Relaxed point defects in Zr4Ni2Mn3Fe3 (R-3m)

Each is one defect in a periodic cell, named by the atoms that it adds and removes. Nearby atoms may have rearranged, and its site needn't be the most stable one. Unless it was free, the lattice is the bulk crystal's, which may come from another functional.

One Zr vacancy (Fe12Mn12Ni8Zr15, net moment 55.9 μB), relaxed in r2SCAN:
47
Lattice="-5.1025 -2.9459 8.1693 0 5.8918 8.1693 -5.1025 2.9459 -8.1693" pbc="T T T"
Zr -5.102 2.946 -6.597
Zr -7.656 1.472 -2.551
Zr -2.549 1.472 -2.551
Zr -5.102 5.894 -2.551
Ni -5.102 2.946 -2.086
Mn -6.39 2.203 -0.114
Mn -3.815 2.203 -0.114
Mn -5.102 4.432 -0.114
Zr -5.102 0.31 1.666
Zr -7.385 4.264 1.666
Zr -2.82 4.264 1.666
Ni -7.7 1.446 2.035
Ni -2.505 1.446 2.035
Ni -5.102 5.946 2.035
Fe -5.102 -1.458 4.082
Fe -8.931 0.736 4.071
Fe -6.415 0.72 4.099
Fe -3.79 0.72 4.099
Fe -1.274 0.736 4.071
Fe -7.686 2.922 4.099
Fe -2.519 2.922 4.099
Fe -8.916 5.148 4.082
Fe -1.289 5.148 4.082
Fe -6.374 5.195 4.099
Fe -3.831 5.195 4.099
Fe -5.102 7.366 4.071
Zr -5.102 2.946 5.378
Ni -5.102 -0.007 6.124
Ni -7.659 4.422 6.124
Ni -2.546 4.422 6.124
Zr -7.631 1.486 6.616
Zr -2.574 1.486 6.616
Zr -5.102 5.866 6.616
Mn -6.381 -0.728 8.169
Mn -3.824 -0.728 8.169
Mn -5.102 1.478 8.181
Mn -8.924 3.675 8.169
Mn -6.374 3.68 8.181
Mn -3.831 3.68 8.181
Mn -1.281 3.675 8.169
Mn -7.645 5.891 8.169
Mn -2.56 5.891 8.169
Ni -5.102 2.946 10.218
Zr -5.102 0.049 10.702
Zr -7.611 4.394 10.702
Zr -2.594 4.394 10.702
Zr -5.102 2.946 14.789

One Mn vacancy (Fe12Mn11Ni8Zr16, net moment 51.4 μB), relaxed in r2SCAN:
47
Lattice="-5.1025 -2.9459 8.1693 0 5.8918 8.1693 -5.1025 2.9459 -8.1693" pbc="T T T"
Zr -5.135 2.948 -6.57
Fe -5.102 1.473 -4.085
Fe -6.38 3.661 -4.079
Fe -3.834 3.683 -4.049
Zr -7.654 1.441 -2.611
Zr -5.123 5.89 -2.552
Zr -2.551 1.493 -2.523
Ni -5.118 2.927 -2.02
Mn -2.551 0 0
Mn -8.914 2.109 0.044
Mn -6.393 2.109 0.044
Mn -3.835 2.208 0.014
Mn -5.102 4.419 0
Mn -6.37 6.63 -0.014
Zr -7.654 4.4 1.546
Zr -5.07 0.002 1.599
Zr -2.551 4.464 1.557
Ni -2.551 1.473 2.048
Ni -5.087 5.911 2.02
Ni -7.654 1.484 2.091
Zr -5.082 2.948 2.552
Fe -6.371 5.155 4.049
Fe -5.102 -1.473 4.085
Fe -6.371 0.737 4.12
Fe -3.825 0.715 4.091
Fe -7.654 2.946 4.085
Fe -2.551 2.946 4.085
Fe -3.825 5.177 4.079
Zr -5.082 2.944 5.617
Ni -5.087 -0.019 6.15
Ni -7.654 4.407 6.078
Ni -2.551 4.419 6.122
Zr -2.551 1.428 6.612
Zr -7.654 1.492 6.623
Zr -5.07 5.889 6.57
Mn -8.914 3.782 8.125
Mn -6.393 3.782 8.125
Mn -6.37 -0.738 8.184
Mn -5.102 1.473 8.169
Mn -3.835 3.684 8.155
Ni -5.118 2.965 10.189
Zr -5.123 0.002 10.722
Zr -2.551 4.399 10.693
Zr -7.654 4.451 10.78
Fe -6.38 2.231 12.248
Fe -3.834 2.209 12.219
Zr -5.135 2.944 14.74

One Fe vacancy (Fe11Mn12Ni8Zr16, net moment 51.6 μB), relaxed in r2SCAN:
47
Lattice="-5.1025 -2.9459 8.1693 0 5.8918 8.1693 -5.1025 2.9459 -8.1693" pbc="T T T"
Zr -5.088 2.94 -6.622
Fe -5.102 1.473 -4.085
Fe -3.842 3.678 -4.091
Zr -7.654 1.498 -2.552
Zr -2.551 1.472 -2.556
Zr -5.099 5.9 -2.538
Ni -5.106 2.942 -2.057
Mn -7.654 0 0
Mn -2.551 0 0
Mn -6.381 2.219 -0.003
Mn -3.824 2.205 -0.003
Mn -1.278 2.205 -0.003
Mn -5.102 4.419 0
Mn -3.824 6.619 0.003
Zr -5.117 -0.006 1.547
Zr -2.551 4.401 1.536
Zr -7.654 4.421 1.559
Ni -2.551 1.439 2.038
Ni -7.654 1.472 2.048
Ni -5.099 5.896 2.057
Zr -5.106 2.938 2.538
Fe -5.102 -1.473 4.085
Fe -6.363 0.732 4.078
Fe -3.809 0.757 4.056
Fe -1.294 0.757 4.056
Fe -7.654 2.946 4.085
Fe -3.809 5.134 4.114
Fe -1.294 5.134 4.114
Fe -6.363 5.16 4.091
Zr -5.106 2.954 5.631
Ni -5.099 -0.004 6.113
Ni -7.654 4.42 6.122
Ni -2.551 4.453 6.132
Zr -7.654 1.471 6.61
Zr -2.551 1.491 6.633
Zr -5.117 5.898 6.622
Mn -3.824 -0.727 8.167
Mn -5.102 1.473 8.169
Mn -6.381 3.673 8.172
Mn -3.824 3.687 8.172
Mn -1.278 3.687 8.172
Ni -5.106 2.95 10.226
Zr -5.099 -0.008 10.707
Zr -7.654 4.394 10.721
Zr -2.551 4.419 10.725
Fe -3.842 2.214 12.261
Zr -5.088 2.952 14.792

One Ni vacancy (Fe12Mn12Ni7Zr16, net moment 53.6 μB), relaxed in r2SCAN:
47
Lattice="-5.1025 -2.9459 8.1693 0 5.8918 8.1693 -5.1025 2.9459 -8.1693" pbc="T T T"
Zr -5.102 2.946 -6.579
Fe -5.102 1.488 -4.011
Fe -6.365 3.675 -4.011
Fe -3.84 3.675 -4.011
Zr -7.686 1.455 -2.549
Zr -2.519 1.455 -2.549
Zr -5.102 5.929 -2.549
Mn -7.657 -0.001 0.001
Mn -2.548 -0.001 0.001
Mn -6.394 2.2 0.005
Mn -3.811 2.2 0.005
Mn -1.273 2.207 0.001
Mn -5.102 4.437 0.005
Mn -3.828 6.631 0.001
Zr -5.102 -0.017 1.544
Zr -7.669 4.428 1.544
Zr -2.536 4.428 1.544
Ni -7.655 1.472 2.033
Ni -2.55 1.472 2.033
Ni -5.102 5.893 2.033
Zr -5.102 2.946 2.52
Fe -5.102 -1.462 4.086
Fe -6.387 0.739 4.066
Fe -3.818 0.739 4.066
Fe -7.656 2.937 4.066
Fe -2.549 2.937 4.066
Fe -8.92 5.15 4.086
Fe -6.371 5.161 4.066
Fe -3.834 5.161 4.066
Fe -1.285 5.15 4.086
Zr -5.102 2.946 5.587
Ni -5.102 0.002 6.115
Ni -7.652 4.418 6.115
Ni -2.553 4.418 6.115
Zr -7.588 1.511 6.603
Zr -2.617 1.511 6.603
Zr -5.102 5.816 6.603
Mn -3.829 -0.739 8.17
Mn -5.102 1.471 8.167
Mn -6.38 3.683 8.167
Mn -3.825 3.683 8.167
Mn -1.275 3.685 8.17
Ni -5.102 2.946 10.219
Zr -5.102 -0.001 10.725
Zr -7.655 4.42 10.725
Zr -2.55 4.42 10.725
Zr -5.102 2.946 14.804
